Relaxed structures: R-3m CdCN2(11-20) on Pmn21 Cu2CdSiS4(010)

3 cells of CdCN2(11-20) on 2 of Cu2CdSiS4(010), with [1-100] along [001]; the film is strained by +3.9% and +1.7% in the plane and −3.4% along its normal. The learned potential PET-MAD placed the film on the substrate, for up to three pairs of terminations. DFT then relaxed up to 6 Å on each side of the interface, with the rest of the substrate held and the rest of the film rigid, and the same atoms of each slab alone.

The interface (33 C, 49 Cd, 32 Cu, 66 N, 64 S and 16 Si atoms), relaxed in r2SCAN+rVV10:
260
Lattice="6.2235 0 0 0 15.1585 0 0 0 56" pbc="T T F"
S 0.816 1.709 6.564
S 0.82 5.879 6.562
S 0.816 9.288 6.564
S 0.82 13.458 6.562
S 4.141 -0.001 7.312
Cu 2.896 1.845 7.304
Cu 2.897 5.731 7.309
S 4.141 7.578 7.312
Cu 2.896 9.424 7.304
Cu 2.897 13.31 7.309
Si 0.065 0.003 7.583
Si 0.065 7.583 7.583
Cd 0.116 3.796 7.817
Cd 0.116 11.375 7.817
S 3.764 3.788 7.973
S 3.764 11.368 7.973
S 0.582 0.005 9.691
Cd 3.135 0.001 9.722
S 0.582 7.584 9.691
Cd 3.135 7.58 9.722
Si 3.155 3.791 10.029
Si 3.155 11.37 10.029
S 1.025 3.792 10.198
S 1.025 11.371 10.198
Cu 0.011 1.859 10.879
Cu 0.01 5.728 10.877
Cu 0.011 9.439 10.879
Cu 0.01 13.307 10.877
S 3.961 2.068 11.009
S 3.96 5.515 11.008
S 3.961 9.648 11.009
S 3.96 13.094 11.008
S 0.84 1.698 13.03
S 0.84 5.881 13.03
S 0.84 9.278 13.03
S 0.84 13.46 13.03
Cu 3.109 1.911 13.139
Cu 3.109 5.668 13.139
Cu 3.109 9.49 13.139
Cu 3.109 13.248 13.139
S 4.133 0 13.87
S 4.133 7.579 13.87
Si 0.042 0 14.055
Si 0.042 7.579 14.055
Cd 0.018 3.79 14.244
Cd 0.018 11.369 14.244
S 3.707 3.79 14.314
S 3.707 11.369 14.314
S 0.595 0 16.124
S 0.595 7.579 16.124
Cd 3.13 0 16.195
Cd 3.13 7.579 16.195
Si 3.154 3.79 16.383
Si 3.154 11.369 16.383
S 1.022 3.79 16.568
S 1.022 11.369 16.568
Cu 6.221 1.879 17.299
Cu 6.221 5.7 17.299
Cu 6.221 9.458 17.299
Cu 6.221 13.28 17.299
S 3.952 2.091 17.409
S 3.952 5.488 17.409
S 3.952 9.67 17.409
S 3.952 13.067 17.409
S 0.84 1.698 19.445
S 0.84 5.881 19.445
S 0.84 9.278 19.445
S 0.84 13.46 19.445
Cu 3.109 1.911 19.554
Cu 3.109 5.668 19.554
Cu 3.109 9.49 19.554
Cu 3.109 13.248 19.554
S 4.133 0 20.285
S 4.133 7.579 20.285
Si 0.042 0 20.47
Si 0.042 7.579 20.47
Cd 0.018 3.79 20.659
S 3.707 3.79 20.729
Cd 0.018 11.369 20.659
S 3.707 11.369 20.729
S 0.595 0 22.539
S 0.595 7.579 22.539
Cd 3.13 0 22.61
Cd 3.13 7.579 22.61
Si 3.154 3.79 22.798
Si 3.154 11.369 22.798
S 1.022 3.79 22.983
S 1.022 11.369 22.983
Cu 6.221 1.879 23.714
Cu 6.221 5.7 23.714
Cu 6.221 9.458 23.714
Cu 6.221 13.28 23.714
S 3.952 2.091 23.823
S 3.952 5.488 23.823
S 3.952 9.67 23.823
S 3.952 13.067 23.823
S 0.864 1.716 25.843
S 0.838 5.896 25.881
S 0.797 9.296 25.876
Cu 3.064 9.412 25.929
S 0.833 13.44 25.866
Cu 3.131 1.925 25.979
Cu 3.103 5.65 25.966
Cu 3.108 13.241 25.962
S 4.118 7.554 26.724
S 4.142 15.155 26.666
Si 0.048 0.015 26.844
Si 0.032 7.589 26.924
Cd 0.093 3.783 27.131
S 3.778 3.796 27.136
S 3.637 11.301 27.07
Cd 6.183 11.366 27.116
S 0.634 0.078 28.908
Cd 3.171 0.194 29.011
Cd 3.078 7.62 29.012
S 0.57 7.667 28.994
Si 3.104 11.411 29.135
Si 3.291 3.802 29.222
S 1.161 3.961 29.421
S 0.968 11.368 29.51
Cu 6.041 13.252 29.522
Cu 0.14 2.031 30.027
S 3.882 13.141 30.019
S 4.135 5.556 30.162
S 3.854 9.704 30.233
S 4.117 2.161 30.286
Cu 6.124 9.511 30.287
Cu 0.219 5.772 30.365
N 1.139 1.577 31.782
N 0.438 6.529 32.248
C 0.467 7.748 32.282
N 0.469 8.998 32.255
C 1.626 2.553 32.351
Cd 3.967 4.736 32.523
Cd 2.449 10.168 32.46
Cd 0.038 15.135 32.601
N 2.119 3.554 32.841
N 4.477 13.992 32.816
N 4.228 11.557 32.879
C 4.371 12.759 32.859
Cd 1.068 5.152 34.023
Cd 5.487 10.077 34.032
N 5.286 3.824 34.091
N 3.291 6.307 34.101
C 3.365 7.537 34.082
N 3.43 8.767 34.086
N 1.268 11.411 34.117
C 1.276 12.64 34.133
N 1.281 13.875 34.147
C 5.283 2.588 34.206
N 5.272 1.374 34.318
Cd 3.303 15.114 34.307
N 2.213 1.262 35.791
N 0.172 6.349 35.81
C 0.228 7.583 35.791
N 0.279 8.814 35.781
Cd 2.323 10.102 35.837
C 2.264 2.504 35.861
N 2.301 3.721 35.939
Cd 4.304 5.062 35.872
Cd 0.19 15.14 35.909
N 4.318 11.357 35.953
C 4.369 12.584 35.977
N 4.427 13.816 35.988
N 5.305 1.288 37.56
C 5.386 2.519 37.561
N 5.47 3.75 37.562
Cd 1.235 5.044 37.56
N 3.231 6.341 37.56
C 3.311 7.572 37.561
N 3.395 8.803 37.562
Cd 5.384 10.097 37.56
N 1.156 11.394 37.56
C 1.236 12.624 37.561
N 1.321 13.855 37.562
Cd 3.31 15.15 37.56
N 2.194 1.288 39.266
C 2.274 2.519 39.267
N 2.358 3.75 39.269
Cd 4.347 5.044 39.266
N 0.119 6.341 39.266
C 0.199 7.572 39.267
N 0.283 8.803 39.269
Cd 2.272 10.097 39.266
N 4.268 11.394 39.266
C 4.348 12.624 39.267
N 4.433 13.855 39.269
Cd 0.198 15.15 39.266
N 5.305 1.288 40.973
C 5.386 2.519 40.974
N 5.47 3.75 40.975
Cd 1.235 5.044 40.972
N 3.231 6.341 40.973
C 3.311 7.572 40.974
N 3.395 8.803 40.975
Cd 5.384 10.097 40.972
N 1.156 11.394 40.973
C 1.236 12.624 40.974
N 1.321 13.855 40.975
Cd 3.31 15.15 40.972
N 2.194 1.288 42.679
C 2.274 2.519 42.68
N 2.358 3.75 42.682
Cd 4.347 5.044 42.679
N 0.119 6.341 42.679
C 0.199 7.572 42.68
N 0.283 8.803 42.682
Cd 2.272 10.097 42.679
N 4.268 11.394 42.679
C 4.348 12.624 42.68
N 4.433 13.855 42.682
Cd 0.198 15.15 42.679
N 5.305 1.288 44.386
C 5.386 2.519 44.386
N 5.47 3.75 44.388
Cd 1.235 5.044 44.385
N 3.231 6.341 44.386
C 3.311 7.572 44.386
N 3.395 8.803 44.388
Cd 5.384 10.097 44.385
N 1.156 11.394 44.386
C 1.236 12.624 44.386
N 1.321 13.855 44.388
Cd 3.31 15.15 44.385
Cd 4.348 5.047 46.017
Cd 2.273 10.1 46.017
Cd 0.199 15.153 46.017
N 2.212 1.291 46.086
C 2.276 2.523 46.085
N 2.343 3.755 46.091
N 0.137 6.344 46.086
C 0.202 7.576 46.085
N 0.268 8.808 46.091
N 4.286 11.396 46.086
C 4.351 12.629 46.085
N 4.417 13.861 46.091
N 5.253 1.314 47.734
N 5.522 3.754 47.743
N 3.178 6.367 47.734
N 3.448 8.807 47.743
N 1.104 11.42 47.734
N 1.373 13.86 47.743
C 5.386 2.534 47.752
C 3.312 7.587 47.752
C 1.237 12.64 47.752
Cd 3.312 0.007 47.931
Cd 1.238 5.06 47.931
Cd 5.387 10.113 47.931
Cd 0.204 0.014 49.237
Cd 4.353 5.067 49.237
Cd 2.279 10.12 49.237
N 2.001 1.34 49.421
C 2.276 2.543 49.43
N 2.552 3.746 49.425
N 6.15 6.393 49.421
C 0.202 7.596 49.43
N 0.477 8.798 49.425
N 4.076 11.446 49.421
C 4.351 12.649 49.43
N 4.627 13.851 49.425

The strained slab of R-3m CdCN2(11-20) alone (33 C, 33 Cd and 66 N atoms), relaxed in r2SCAN+rVV10:
132
Lattice="6.2235 0 0 0 15.1585 0 0 0 30.24" pbc="T T F"
N 1.999 1.338 6.7
C 2.275 2.54 6.679
N 2.55 3.742 6.699
N 6.148 6.391 6.7
C 0.2 7.592 6.679
N 0.476 8.794 6.699
N 4.073 11.444 6.7
C 4.349 12.645 6.679
N 4.625 13.847 6.699
Cd 0.201 0.012 6.797
Cd 4.35 5.065 6.797
Cd 2.275 10.118 6.797
Cd 3.312 0.011 8.203
Cd 1.238 5.063 8.203
Cd 5.387 10.116 8.203
N 5.302 1.311 8.337
C 5.387 2.537 8.332
N 5.472 3.763 8.334
N 3.227 6.364 8.337
C 3.312 7.59 8.332
N 3.398 8.816 8.334
N 1.153 11.416 8.337
C 1.238 12.642 8.332
N 1.323 13.869 8.334
N 2.233 1.298 10.011
C 2.276 2.531 10.013
N 2.319 3.764 10.01
N 0.159 6.35 10.011
C 0.202 7.584 10.013
N 0.244 8.817 10.01
N 4.308 11.403 10.011
C 4.351 12.637 10.013
N 4.394 13.87 10.01
Cd 0.201 0.005 10.062
Cd 4.35 5.058 10.062
Cd 2.276 10.11 10.062
Cd 3.311 0.001 11.707
N 5.306 1.298 11.707
C 5.386 2.528 11.708
N 5.471 3.759 11.709
Cd 1.236 5.054 11.707
N 3.232 6.35 11.707
C 3.312 7.581 11.708
N 3.396 8.812 11.709
Cd 5.385 10.106 11.707
N 1.157 11.403 11.707
C 1.237 12.634 11.708
N 1.322 13.865 11.709
Cd 0.199 0.001 13.413
N 2.195 1.298 13.413
C 2.275 2.528 13.414
N 2.359 3.759 13.416
Cd 4.348 5.054 13.413
N 0.12 6.35 13.413
C 0.2 7.581 13.414
N 0.284 8.812 13.416
Cd 2.273 10.106 13.413
N 4.269 11.403 13.413
C 4.349 12.634 13.414
N 4.433 13.865 13.416
Cd 3.311 0.001 15.119
N 5.306 1.298 15.12
C 5.386 2.528 15.121
N 5.471 3.759 15.122
Cd 1.236 5.054 15.119
N 3.232 6.35 15.12
C 3.312 7.581 15.121
N 3.396 8.812 15.122
Cd 5.385 10.106 15.119
N 1.157 11.403 15.12
C 1.237 12.634 15.121
N 1.322 13.865 15.122
Cd 0.199 0.001 16.826
N 2.195 1.298 16.826
C 2.275 2.528 16.827
N 2.359 3.759 16.829
Cd 4.348 5.054 16.826
N 0.12 6.35 16.826
C 0.2 7.581 16.827
N 0.284 8.812 16.829
Cd 2.273 10.106 16.826
N 4.269 11.403 16.826
C 4.349 12.634 16.827
N 4.433 13.865 16.829
Cd 3.311 0.001 18.532
N 5.306 1.298 18.533
C 5.386 2.528 18.533
N 5.471 3.759 18.535
Cd 1.236 5.054 18.532
N 3.232 6.35 18.533
C 3.312 7.581 18.533
N 3.396 8.812 18.535
Cd 5.385 10.106 18.532
N 1.157 11.403 18.533
C 1.237 12.634 18.533
N 1.322 13.865 18.535
Cd 0.2 0.004 20.164
N 2.213 1.3 20.233
C 2.277 2.533 20.232
N 2.344 3.765 20.238
Cd 4.349 5.057 20.164
N 0.138 6.353 20.233
C 0.202 7.585 20.232
N 0.269 8.817 20.238
Cd 2.274 10.109 20.164
N 4.287 11.406 20.233
C 4.351 12.638 20.232
N 4.418 13.87 20.238
N 5.254 1.324 21.881
C 5.387 2.543 21.899
N 5.523 3.763 21.89
N 3.179 6.376 21.881
C 3.313 7.596 21.899
N 3.449 8.816 21.89
N 1.105 11.429 21.881
C 1.238 12.649 21.899
N 1.374 13.869 21.89
Cd 3.313 0.017 22.078
Cd 1.239 5.07 22.078
Cd 5.388 10.123 22.078
Cd 0.205 0.024 23.384
Cd 4.354 5.076 23.384
Cd 2.28 10.129 23.384
N 2.002 1.35 23.567
C 2.277 2.553 23.577
N 2.553 3.755 23.572
N 6.151 6.403 23.567
C 0.203 7.605 23.577
N 0.478 8.808 23.572
N 4.077 11.456 23.567
C 4.352 12.658 23.577
N 4.627 13.861 23.572
